Relaxed structures from a DFT study of Mn on Co's site at the basal ⟨a⟩ edge dislocation in Co (P63/mmc)

They can include metastable forms and reference structures, such as a clean host or a free molecule. Learned potentials proposed many of the starting structures, and made any amorphous part.

The defect in the dipole's cell (Co743Mn, net moment 1228.2 μB), relaxed in RPBE with the first 504 atoms held:
744
Lattice="39.1538 0 0 0.0682 24.4975 2.1788 0 0 8.7151" pbc="T T T"
Co 9.427 5.296 0.511
Co 12.111 5.293 0.528
Co 4.012 5.225 0.642
Co 6.728 5.303 0.561
Co 14.832 5.261 0.603
Co 38.115 0.956 0.746
Co 1.569 1.085 0.725
Co 4.181 1.202 0.7
Co 14.694 1.227 0.691
Co 6.795 1.272 0.68
Co 9.428 1.291 0.673
Co 12.07 1.279 0.676
Co 25.227 4.828 0.71
Co 27.77 4.785 0.712
Co 30.311 4.782 0.713
Co 32.853 4.818 0.712
Co 22.678 4.904 0.705
Co 35.397 4.888 0.71
Co 20.113 5.01 0.694
Co 37.952 4.985 0.704
Co 1.378 5.101 0.686
Co 17.511 5.135 0.667
Co 35.516 0.841 0.763
Co 5.88 9.446 0.857
Co 10.704 9.447 0.927
Co 8.297 9.457 0.914
Co 13.114 9.45 0.887
Co 8.098 3.301 1.234
Co 10.758 3.294 1.22
Co 2.815 3.167 1.345
Co 16.056 3.208 1.316
Co 5.452 3.277 1.287
Co 13.414 3.287 1.257
Co 31.605 2.765 1.446
Co 34.178 2.823 1.438
Co 36.756 2.914 1.421
Co 0.197 3.033 1.391
Co 18.688 3.068 1.37
Co 26.546 6.84 1.409
Co 29.05 6.818 1.407
Co 31.555 6.834 1.409
Co 24.046 6.899 1.417
Co 34.058 6.886 1.416
Co 21.556 6.989 1.432
Co 36.555 6.968 1.428
Co 39.034 7.077 1.449
Co 31.516 10.929 1.363
Co 33.972 10.98 1.388
Co 36.426 11.074 1.426
Co 36.335 15.195 1.408
Co 19.091 7.109 1.463
Co 2.326 7.209 1.496
Co 16.668 7.256 1.538
Co 38.873 11.199 1.466
Co 2.159 11.333 1.507
Co 16.831 11.371 1.524
Co 38.774 15.333 1.453
Co 2.073 15.455 1.482
Co 4.541 15.55 1.504
Co 7.018 15.61 1.521
Co 9.498 15.634 1.53
Co 11.977 15.621 1.527
Co 14.454 15.571 1.511
Co 4.726 7.351 1.606
Co 4.603 11.448 1.552
Co 7.053 11.51 1.598
Co 9.497 11.519 1.625
Co 11.937 11.513 1.614
Co 14.385 11.471 1.573
Co 7.105 7.394 1.748
Co 14.284 7.38 1.679
Co 9.499 7.357 1.81
Co 11.901 7.366 1.789
Co 8.084 5.301 2.708
Co 10.768 5.293 2.689
Co 13.466 5.29 2.739
Co 2.685 5.163 2.847
Co 16.184 5.202 2.819
Co 5.364 5.279 2.782
Co 24.104 8.946 2.848
Co 26.58 8.887 2.831
Co 29.059 8.865 2.824
Co 31.539 8.88 2.83
Co 34.017 8.931 2.846
Co 33.962 13.03 2.791
Co 36.408 13.135 2.837
Co 36.248 17.255 2.838
Co 36.815 0.895 2.934
Co 0.264 1.021 2.915
Co 2.875 1.147 2.892
Co 5.487 1.244 2.867
Co 16.001 1.18 2.883
Co 8.109 1.286 2.854
Co 10.75 1.288 2.852
Co 13.384 1.26 2.861
Co 26.499 4.802 2.89
Co 29.041 4.779 2.891
Co 31.582 4.795 2.891
Co 34.124 4.849 2.89
Co 23.953 4.862 2.887
Co 36.673 4.933 2.886
Co 0.084 5.042 2.875
Co 21.398 4.954 2.88
Co 18.818 5.07 2.862
Co 21.639 9.041 2.872
Co 36.488 9.019 2.867
Co 38.945 9.135 2.894
Co 19.189 9.169 2.905
Co 2.234 9.27 2.934
Co 38.848 13.268 2.879
Co 2.138 13.397 2.919
Co 38.682 17.392 2.898
Co 2 17.507 2.923
Co 4.494 17.596 2.936
Co 14.507 17.618 2.94
Co 6.996 17.656 2.944
Co 9.501 17.681 2.947
Co 12.005 17.668 2.946
Co 1.774 21.559 2.94
Co 4.356 21.657 2.92
Co 6.929 21.723 2.91
Co 12.077 21.736 2.91
Co 14.652 21.68 2.919
Co 9.502 21.751 2.907
Co 34.22 0.796 2.95
Co 16.754 9.315 2.956
Co 4.665 9.403 2.997
Co 14.325 9.43 3.032
Co 4.591 13.5 2.958
Co 14.402 13.522 2.971
Co 7.047 13.562 2.987
Co 9.499 13.581 2.998
Co 11.949 13.57 2.994
Co 35.703 21.3 3.024
Co 38.328 21.434 2.974
Co 9.501 9.449 3.107
Co 7.091 9.462 3.068
Co 11.908 9.45 3.091
Co 6.774 3.299 3.437
Co 9.428 3.297 3.399
Co 12.088 3.293 3.412
Co 1.503 3.099 3.549
Co 17.375 3.14 3.523
Co 4.133 3.23 3.496
Co 14.736 3.26 3.465
Co 32.892 2.789 3.622
Co 35.466 2.864 3.609
Co 38.051 2.971 3.586
Co 27.798 6.824 3.586
Co 30.302 6.821 3.586
Co 22.799 6.94 3.602
Co 25.295 6.865 3.591
Co 32.807 6.855 3.591
Co 35.308 6.923 3.6
Co 20.319 7.046 3.622
Co 37.798 7.02 3.615
Co 1.109 7.141 3.646
Co 32.744 10.949 3.552
Co 35.2 11.022 3.585
Co 37.65 11.134 3.625
Co 35.12 15.127 3.555
Co 37.553 15.265 3.612
Co 0.845 15.397 3.647
Co 3.142 19.59 3.646
Co 5.689 19.667 3.643
Co 8.231 19.712 3.642
Co 10.772 19.718 3.642
Co 13.314 19.685 3.644
Co 36.955 23.383 3.635
Co 0.411 23.512 3.613
Co 3.012 23.633 3.595
Co 5.606 23.722 3.579
Co 13.402 23.739 3.573
Co 15.998 23.662 3.589
Co 8.2 23.768 3.565
Co 10.802 23.773 3.561
Co 17.873 7.18 3.671
Co 3.531 7.281 3.721
Co 0.939 11.266 3.665
Co 18.051 11.304 3.68
Co 3.38 11.396 3.708
Co 15.61 11.429 3.727
Co 3.305 15.506 3.672
Co 15.69 15.533 3.68
Co 5.779 15.585 3.692
Co 8.258 15.627 3.706
Co 10.738 15.632 3.709
Co 13.216 15.601 3.699
Co 37.147 19.369 3.677
Co 0.583 19.487 3.654
Co 34.343 23.275 3.661
Co 15.473 7.331 3.782
Co 5.828 11.487 3.755
Co 8.277 11.519 3.794
Co 10.717 11.517 3.803
Co 13.16 11.499 3.775
Co 5.916 7.396 3.861
Co 13.095 7.382 3.925
Co 8.299 7.373 3.97
Co 10.701 7.354 3.988
Co 6.728 5.302 4.919
Co 9.427 5.296 4.868
Co 12.111 5.294 4.886
Co 14.694 1.227 5.049
Co 6.795 1.272 5.037
Co 9.428 1.291 5.031
Co 12.07 1.279 5.034
Co 1.378 5.101 5.043
Co 17.511 5.135 5.024
Co 4.011 5.226 4.999
Co 14.831 5.261 4.96
Co 25.342 8.911 5.017
Co 27.82 8.871 5.004
Co 30.299 8.868 5.004
Co 32.779 8.901 5.016
Co 22.87 8.989 5.038
Co 35.254 8.971 5.035
Co 35.186 13.076 4.993
Co 37.628 13.2 5.037
Co 35.048 17.182 4.961
Co 35.516 0.841 5.121
Co 38.115 0.956 5.104
Co 1.569 1.085 5.083
Co 4.181 1.202 5.058
Co 25.227 4.828 5.067
Co 27.77 4.785 5.07
Co 30.311 4.782 5.07
Co 32.853 4.818 5.07
Co 22.678 4.904 5.063
Co 35.397 4.888 5.068
Co 20.113 5.01 5.052
Co 37.952 4.985 5.061
Co 20.412 9.102 5.065
Co 37.719 9.074 5.058
Co 1.014 9.201 5.09
Co 17.97 9.241 5.106
Co 3.45 9.34 5.14
Co 0.915 13.334 5.078
Co 3.363 13.453 5.117
Co 15.628 13.481 5.131
Co 37.459 17.326 5.054
Co 0.76 17.452 5.092
Co 3.245 17.555 5.109
Co 5.744 17.63 5.119
Co 13.257 17.647 5.123
Co 8.248 17.673 5.125
Co 10.753 17.679 5.126
Co 0.477 21.499 5.134
Co 3.067 21.612 5.108
Co 5.642 21.695 5.093
Co 8.215 21.742 5.087
Co 10.789 21.749 5.087
Co 13.364 21.713 5.092
Co 5.88 9.446 5.214
Co 15.539 9.382 5.171
Co 13.114 9.45 5.245
Co 5.819 13.536 5.153
Co 8.274 13.576 5.174
Co 10.724 13.579 5.176
Co 13.175 13.552 5.164
Co 37.018 21.367 5.176
Co 10.704 9.447 5.285
Co 8.297 9.457 5.272
Co 5.452 3.278 5.645
Co 8.099 3.301 5.591
Co 10.759 3.294 5.577
Co 13.414 3.287 5.615
Co 0.197 3.033 5.748
Co 18.688 3.068 5.727
Co 2.815 3.167 5.703
Co 16.056 3.208 5.674
Co 31.516 10.929 5.72
Co 33.972 10.98 5.746
Co 6.902 23.75 5.75
Co 9.5 23.775 5.739
Co 12.103 23.761 5.744
Co 31.605 2.765 5.803
Co 34.178 2.823 5.795
Co 36.756 2.914 5.778
Co 26.546 6.84 5.767
Co 29.05 6.818 5.765
Co 31.555 6.834 5.767
Co 24.046 6.899 5.774
Co 34.058 6.886 5.774
Co 21.556 6.989 5.789
Co 36.555 6.968 5.786
Co 19.091 7.109 5.82
Co 39.034 7.077 5.806
Co 36.426 11.074 5.784
Co 38.873 11.199 5.823
Co 36.335 15.195 5.766
Co 38.774 15.333 5.81
Co 2.073 15.455 5.839
Co 38.447 19.429 5.842
Co 1.865 19.542 5.828
Co 4.416 19.633 5.823
Co 6.96 19.694 5.821
Co 9.501 19.72 5.82
Co 12.043 19.706 5.822
Co 14.587 19.655 5.824
Co 35.649 23.324 5.827
Co 38.261 23.447 5.803
Co 1.712 23.575 5.783
Co 4.309 23.683 5.766
Co 14.7 23.706 5.76
Co 2.326 7.209 5.854
Co 16.668 7.256 5.895
Co 2.159 11.333 5.865
Co 4.603 11.448 5.91
Co 16.831 11.371 5.882
Co 14.385 11.471 5.93
Co 4.541 15.55 5.861
Co 7.018 15.61 5.879
Co 9.498 15.634 5.888
Co 11.977 15.621 5.884
Co 14.454 15.571 5.869
Co 35.831 19.305 5.878
Co 4.726 7.352 5.964
Co 14.284 7.38 6.036
Co 7.053 11.51 5.956
Co 9.497 11.519 5.982
Co 11.937 11.513 5.972
Co 7.105 7.393 6.106
Co 11.901 7.366 6.147
Co 9.498 7.357 6.167
Co 10.768 5.293 7.047
Co 5.364 5.28 7.14
Co 8.084 5.301 7.065
Co 13.467 5.29 7.097
Co 33.962 13.03 7.148
Co 2.875 1.147 7.249
Co 5.487 1.244 7.225
Co 16.001 1.18 7.24
Co 8.109 1.286 7.211
Co 10.75 1.288 7.21
Co 13.385 1.26 7.218
Co 26.499 4.802 7.247
Co 29.041 4.779 7.249
Co 31.582 4.795 7.249
Co 34.124 4.849 7.248
Co 23.953 4.862 7.244
Co 36.673 4.933 7.244
Co 0.084 5.042 7.233
Co 21.398 4.954 7.237
Co 18.818 5.07 7.22
Co 2.685 5.163 7.205
Co 16.184 5.202 7.176
Co 24.104 8.946 7.205
Co 26.58 8.887 7.188
Co 29.059 8.865 7.181
Co 31.539 8.88 7.188
Co 34.017 8.931 7.204
Co 21.639 9.041 7.229
Co 36.488 9.019 7.225
Co 36.408 13.135 7.194
Co 38.848 13.268 7.237
Co 36.248 17.255 7.195
Co 34.22 0.796 7.308
Co 36.815 0.895 7.292
Co 0.264 1.021 7.273
Co 38.945 9.135 7.252
Co 19.189 9.169 7.262
Co 2.234 9.27 7.291
Co 16.754 9.314 7.314
Co 2.138 13.397 7.276
Co 4.591 13.5 7.315
Co 14.402 13.522 7.328
Co 7.047 13.562 7.345
Co 38.682 17.392 7.256
Co 2 17.507 7.28
Co 4.494 17.596 7.293
Co 14.507 17.618 7.297
Co 6.996 17.656 7.302
Co 9.501 17.681 7.305
Co 12.005 17.668 7.304
Co 38.328 21.434 7.332
Co 1.774 21.558 7.298
Co 4.356 21.658 7.278
Co 6.929 21.723 7.268
Co 12.077 21.736 7.267
Co 14.652 21.68 7.276
Co 9.502 21.751 7.265
Co 4.665 9.403 7.354
Co 14.325 9.43 7.389
Co 7.091 9.461 7.426
Co 11.908 9.45 7.449
Co 9.499 13.581 7.356
Co 11.949 13.57 7.351
Co 35.703 21.3 7.382
Co 9.501 9.449 7.464
Co 6.773 3.299 7.794
Co 9.428 3.296 7.756
Co 12.088 3.293 7.769
Co 14.736 3.26 7.823
Co 38.051 2.971 7.944
Co 1.503 3.099 7.906
Co 17.375 3.14 7.881
Co 4.133 3.23 7.853
Co 27.798 6.824 7.944
Co 30.302 6.821 7.944
Co 25.295 6.865 7.948
Co 32.807 6.855 7.948
Co 32.744 10.949 7.909
Co 35.2 11.022 7.943
Co 35.12 15.127 7.912
Co 5.605 23.722 7.937
Co 13.402 23.739 7.93
Co 15.998 23.662 7.947
Co 8.2 23.768 7.922
Co 10.802 23.773 7.919
Co 32.892 2.789 7.979
Co 35.466 2.864 7.967
Co 22.799 6.94 7.959
Co 35.308 6.923 7.958
Co 20.319 7.046 7.98
Co 37.798 7.02 7.973
Co 1.109 7.141 8.003
Co 17.873 7.18 8.028
Co 37.65 11.134 7.982
Co 0.939 11.266 8.022
Co 18.051 11.304 8.037
Co 37.553 15.265 7.969
Co 0.845 15.397 8.005
Co 3.305 15.506 8.03
Co 15.69 15.532 8.037
Co 5.779 15.585 8.049
Co 37.147 19.368 8.035
Co 0.583 19.487 8.012
Co 3.142 19.59 8.003
Co 5.689 19.667 8
Co 8.231 19.712 7.999
Co 10.772 19.718 8
Co 13.314 19.685 8.001
Co 34.343 23.275 8.018
Co 36.955 23.383 7.993
Co 0.411 23.512 7.971
Co 3.012 23.633 7.953
Co 3.531 7.281 8.078
Co 15.473 7.33 8.139
Co 3.38 11.396 8.066
Co 15.61 11.429 8.085
Co 5.828 11.487 8.112
Co 13.16 11.5 8.132
Co 8.258 15.627 8.063
Co 10.738 15.632 8.067
Co 13.216 15.601 8.056
Co 5.916 7.397 8.218
Co 8.276 11.519 8.152
Co 10.717 11.517 8.16
Co 8.298 7.372 8.327
Co 10.701 7.354 8.346
Co 13.095 7.382 8.282
Co 35.186 13.076 9.35
Co 35.048 17.182 9.318
Co 25.342 8.911 9.374
Co 27.82 8.871 9.362
Co 30.299 8.868 9.361
Co 32.779 8.901 9.373
Co 22.87 8.989 9.395
Co 35.254 8.971 9.392
Co 20.412 9.102 9.423
Co 37.719 9.074 9.416
Co 1.014 9.201 9.448
Co 37.628 13.2 9.395
Co 0.915 13.334 9.435
Co 37.459 17.326 9.411
Co 0.76 17.452 9.449
Co 5.642 21.695 9.45
Co 8.215 21.742 9.444
Co 10.789 21.749 9.444
Co 13.364 21.713 9.449
Co 17.97 9.241 9.464
Co 3.45 9.34 9.498
Co 15.539 9.382 9.529
Co 3.363 13.453 9.475
Co 5.819 13.536 9.511
Co 15.628 13.481 9.489
Co 8.274 13.576 9.531
Co 10.724 13.579 9.534
Co 13.175 13.551 9.521
Co 3.245 17.555 9.466
Co 5.744 17.63 9.477
Co 13.257 17.647 9.48
Co 8.248 17.673 9.482
Co 10.753 17.679 9.484
Co 37.018 21.367 9.533
Co 0.477 21.499 9.492
Co 3.066 21.612 9.465
Co 1.712 23.575 10.14
Co 4.309 23.683 10.124
Co 6.902 23.75 10.108
Co 14.7 23.706 10.117
Co 9.5 23.776 10.097
Co 12.103 23.761 10.102
Co 35.831 19.305 10.236
Co 38.447 19.429 10.2
Co 1.865 19.542 10.185
Co 4.416 19.632 10.18
Co 6.96 19.694 10.178
Co 9.501 19.72 10.178
Co 12.043 19.706 10.179
Co 14.587 19.655 10.181
Co 35.649 23.324 10.184
Co 38.261 23.447 10.16
Co 19.924 0.987 0.742
Co 17.309 1.121 0.717
Co 27.724 0.734 0.793
Co 30.328 0.728 0.793
Co 25.126 0.777 0.778
Co 32.924 0.762 0.78
Co 22.531 0.865 0.761
Co 24.243 15.07 1.342
Co 29.032 2.749 1.448
Co 23.88 2.838 1.432
Co 26.456 2.773 1.444
Co 21.295 2.939 1.408
Co 26.616 10.936 1.365
Co 29.066 10.918 1.356
Co 24.161 10.995 1.392
Co 21.711 11.098 1.434
Co 21.817 15.225 1.413
Co 19.27 11.234 1.478
Co 19.377 15.365 1.458
Co 16.923 15.484 1.488
Co 29.08 17.144 2.545
Co 26.681 17.122 2.594
Co 31.477 17.115 2.583
Co 29.07 12.98 2.729
Co 31.512 12.982 2.747
Co 24.296 17.093 2.722
Co 33.857 17.119 2.71
Co 24.18 13.042 2.796
Co 26.628 12.988 2.75
Co 21.735 13.159 2.84
Co 21.912 17.285 2.842
Co 23.829 0.811 2.948
Co 21.227 0.922 2.93
Co 18.617 1.055 2.909
Co 19.297 13.301 2.887
Co 16.854 13.429 2.931
Co 19.475 17.422 2.901
Co 17.001 17.534 2.926
Co 17.232 21.588 2.936
Co 26.424 0.746 2.966
Co 29.027 0.725 2.974
Co 31.626 0.739 2.966
Co 22.465 21.319 3.021
Co 19.832 21.466 2.969
Co 25.102 21.234 3.095
Co 27.759 21.212 3.126
Co 30.416 21.203 3.127
Co 33.065 21.208 3.082
Co 27.872 15.049 3.434
Co 30.278 15.046 3.433
Co 27.841 10.923 3.538
Co 30.29 10.92 3.536
Co 32.691 15.042 3.481
Co 25.459 15.055 3.489
Co 25.169 2.8 3.618
Co 27.744 2.755 3.625
Co 30.319 2.752 3.626
Co 22.59 2.883 3.601
Co 19.995 3.001 3.57
Co 22.934 11.041 3.591
Co 25.389 10.96 3.555
Co 20.489 11.164 3.635
Co 23.025 15.143 3.563
Co 20.598 15.295 3.617
Co 15.86 19.616 3.647
Co 21.216 23.41 3.628
Co 18.6 23.546 3.606
Co 18.152 15.428 3.653
Co 34.492 19.244 3.732
Co 21.005 19.396 3.67
Co 18.418 19.518 3.653
Co 26.449 23.225 3.678
Co 29.09 23.213 3.684
Co 31.727 23.22 3.678
Co 23.831 23.287 3.658
Co 23.67 19.248 3.75
Co 26.425 19.217 3.837
Co 29.091 19.205 3.848
Co 31.77 19.196 3.812
Co 27.88 17.134 4.736
Co 30.282 17.136 4.732
Co 25.491 17.124 4.82
Co 32.669 17.1 4.816
Co 27.85 12.982 4.914
Co 30.29 12.979 4.912
Co 32.736 12.998 4.946
Co 25.403 13.011 4.95
Co 22.957 13.096 4.999
Co 20.517 13.23 5.043
Co 23.109 17.197 4.972
Co 25.126 0.776 5.137
Co 32.924 0.762 5.137
Co 22.529 0.862 5.119
Co 19.923 0.988 5.098
Co 17.308 1.121 5.075
Co 18.076 13.368 5.088
Co 20.698 17.355 5.058
Co 18.241 17.482 5.095
Co 15.755 17.58 5.113
Co 18.528 21.531 5.129
Co 15.94 21.639 5.104
Co 27.725 0.73 5.152
Co 30.328 0.727 5.15
Co 34.385 21.243 5.231
Co 23.776 21.262 5.234
Co 21.14 21.396 5.167
Co 26.428 21.212 5.294
Co 29.085 21.205 5.311
Co 31.743 21.197 5.288
Co 26.667 15.044 5.632
Co 31.483 15.038 5.631
Co 29.075 15.051 5.607
Co 26.615 10.937 5.722
Co 29.065 10.918 5.714
Co 24.162 10.995 5.749
Co 24.246 15.094 5.703
Co 33.905 15.071 5.696
Co 29.032 2.748 5.805
Co 23.881 2.837 5.789
Co 26.456 2.773 5.801
Co 21.295 2.938 5.766
Co 21.711 11.1 5.792
Co 19.269 11.234 5.836
Co 21.814 15.22 5.773
Co 19.377 15.364 5.816
Co 16.923 15.484 5.846
Co 19.707 19.46 5.838
Co 17.137 19.57 5.827
Co 33.037 23.24 5.85
Co 22.52 23.349 5.821
Co 19.905 23.479 5.795
Co 17.297 23.608 5.776
Co 22.312 19.328 5.869
Co 27.769 23.216 5.861
Co 30.411 23.21 5.86
Co 25.137 23.252 5.852
Co 25.024 19.225 5.954
Co 27.744 19.201 6.018
Co 30.42 19.201 6.018
Co 33.131 19.204 5.952
Co 26.683 17.114 6.942
Co 29.079 17.146 6.904
Co 31.478 17.116 6.94
Co 26.63 12.987 7.107
Co 29.071 12.98 7.087
Co 31.512 12.982 7.104
Co 24.309 17.148 7.082
Co 33.857 17.119 7.068
Co 24.177 13.044 7.152
Co 21.735 13.161 7.2
Co 19.297 13.301 7.244
Co 21.911 17.281 7.202
Co 26.425 0.748 7.322
Co 29.026 0.724 7.331
Co 31.627 0.74 7.323
Co 23.828 0.812 7.305
Co 21.228 0.921 7.288
Co 18.617 1.055 7.266
Co 16.854 13.429 7.289
Co 19.475 17.423 7.258
Co 17 17.534 7.283
Co 19.828 21.468 7.325
Co 17.232 21.589 7.293
Co 25.103 21.215 7.446
Co 33.066 21.208 7.439
Co 22.447 21.33 7.37
Co 27.761 21.203 7.48
Co 30.417 21.201 7.484
Co 25.458 15.046 7.837
Co 30.279 15.045 7.79
Co 32.692 15.042 7.839
Co 27.873 15.051 7.794
Co 19.995 3 7.927
Co 27.841 10.923 7.895
Co 30.29 10.92 7.894
Co 22.935 11.041 7.948
Co 25.388 10.959 7.912
Co 23.032 15.154 7.919
Co 25.169 2.8 7.975
Co 27.744 2.755 7.983
Co 30.319 2.752 7.983
Co 22.59 2.884 7.958
Co 20.489 11.164 7.992
Co 20.598 15.295 7.975
Co 18.152 15.428 8.011
Co 20.994 19.397 8.029
Co 18.416 19.518 8.011
Co 15.86 19.615 8.004
Co 26.452 23.222 8.035
Co 29.089 23.208 8.04
Co 31.726 23.219 8.035
Co 23.827 23.288 8.014
Co 21.21 23.413 7.987
Co 18.599 23.546 7.964
Co 34.492 19.244 8.089
Co 23.608 19.276 8.057
Co 26.415 19.193 8.158
Co 29.085 19.203 8.207
Co 31.771 19.196 8.169
Co 27.877 17.145 9.097
Co 30.28 17.133 9.09
Co 25.499 17.057 9.183
Co 32.668 17.101 9.174
Co 25.406 13.006 9.306
Co 27.851 12.981 9.271
Co 30.291 12.979 9.27
Co 32.736 12.998 9.304
Co 23.119 17.209 9.326
Co 22.954 13.093 9.353
Co 20.517 13.231 9.401
Co 18.077 13.368 9.445
Co 20.7 17.355 9.415
Co 18.242 17.482 9.452
Co 15.755 17.579 9.47
Co 21.137 21.397 9.528
Co 18.528 21.53 9.486
Co 15.94 21.639 9.462
Co 26.443 21.225 9.628
Co 31.743 21.198 9.644
Co 34.385 21.243 9.589
Co 23.763 21.282 9.572
Co 29.091 21.207 9.67
Co 26.669 15.043 9.994
Co 31.483 15.038 9.989
Co 29.075 15.052 9.963
Co 33.905 15.072 10.053
Co 17.297 23.608 10.134
Co 22.298 19.332 10.222
Co 19.702 19.46 10.198
Co 17.134 19.57 10.185
Co 27.769 23.215 10.221
Co 30.411 23.212 10.218
Co 33.037 23.241 10.207
Co 22.521 23.342 10.183
Co 25.139 23.257 10.204
Co 19.905 23.479 10.153
Mn 25.022 19.212 10.302
Co 33.134 19.204 10.309
Co 27.768 19.213 10.377
Co 30.428 19.2 10.373
